Relaxed surfaces of Hf3Os2Zr3 (P4/mmm)

Miller indices refer to the conventional cell with roughly a = 3.2 Å, c = 15.0 Å. A slab's termination, or an adsorbate's site, needn't be the most stable one. Unless it was free, the lattice is the bulk crystal's, which may come from another functional.

A (001) slab (3 Hf, 2 Os and 3 Zr atoms), relaxed in r2SCAN with the first 3 atoms held:
8
Lattice="3.2416 0 0 0 3.2416 0 0 0 27.9758" pbc="T T F"
Hf 0 0 11.87
Os 1.621 1.621 13.481
Hf 0 0 15.112
Zr 0 0 7.645
Zr 1.621 1.621 9.736
Os 1.621 1.621 16.73
Hf 0 0 18.354
Zr 1.621 1.621 20.376

A (001) slab (3 Hf, 2 Os and 3 Zr atoms), relaxed in r2SCAN with the first 3 atoms held:
8
Lattice="3.2416 0 0 0 3.2416 0 0 0 28.1015" pbc="T T F"
Os 1.621 1.621 12.373
Hf 0 0 13.983
Zr 1.621 1.621 16.106
Hf 0 0 7.553
Os 1.621 1.621 9.045
Hf 0 0 10.761
Zr 0 0 18.39
Zr 1.621 1.621 20.444

A (110) slab (15 Hf, 10 Os and 15 Zr atoms), relaxed in r2SCAN:
40
Lattice="4.5843 0 0 0 15.2238 0 0 0 24.1687" pbc="T T F"
Hf 0 0 7.447
Hf 0 3.086 7.498
Hf 0 12.138 7.498
Zr 2.292 5.39 7.61
Zr 0 7.612 7.647
Zr 2.292 9.834 7.61
Os 2.292 1.634 7.654
Os 2.292 13.59 7.654
Zr 0 5.333 9.712
Zr 2.292 7.612 9.732
Zr 0 9.89 9.712
Hf 2.292 0 9.791
Os 0 1.631 9.8
Hf 2.292 3.229 9.767
Hf 2.292 11.995 9.767
Os 0 13.592 9.8
Hf 0 0 12.084
Os 2.292 1.644 12.084
Hf 0 3.245 12.084
Zr 2.292 5.368 12.084
Zr 0 7.612 12.084
Zr 2.292 9.856 12.084
Hf 0 11.979 12.084
Os 2.292 13.58 12.084
Hf 2.292 0 14.377
Os 0 1.631 14.369
Hf 2.292 3.229 14.402
Zr 2.292 7.612 14.437
Hf 2.292 11.995 14.402
Os 0 13.592 14.369
Zr 0 5.333 14.457
Zr 0 9.89 14.457
Os 2.292 1.634 16.514
Zr 0 7.612 16.521
Os 2.292 13.59 16.514
Zr 2.292 5.39 16.558
Zr 2.292 9.834 16.558
Hf 0 0 16.722
Hf 0 3.086 16.671
Hf 0 12.138 16.671
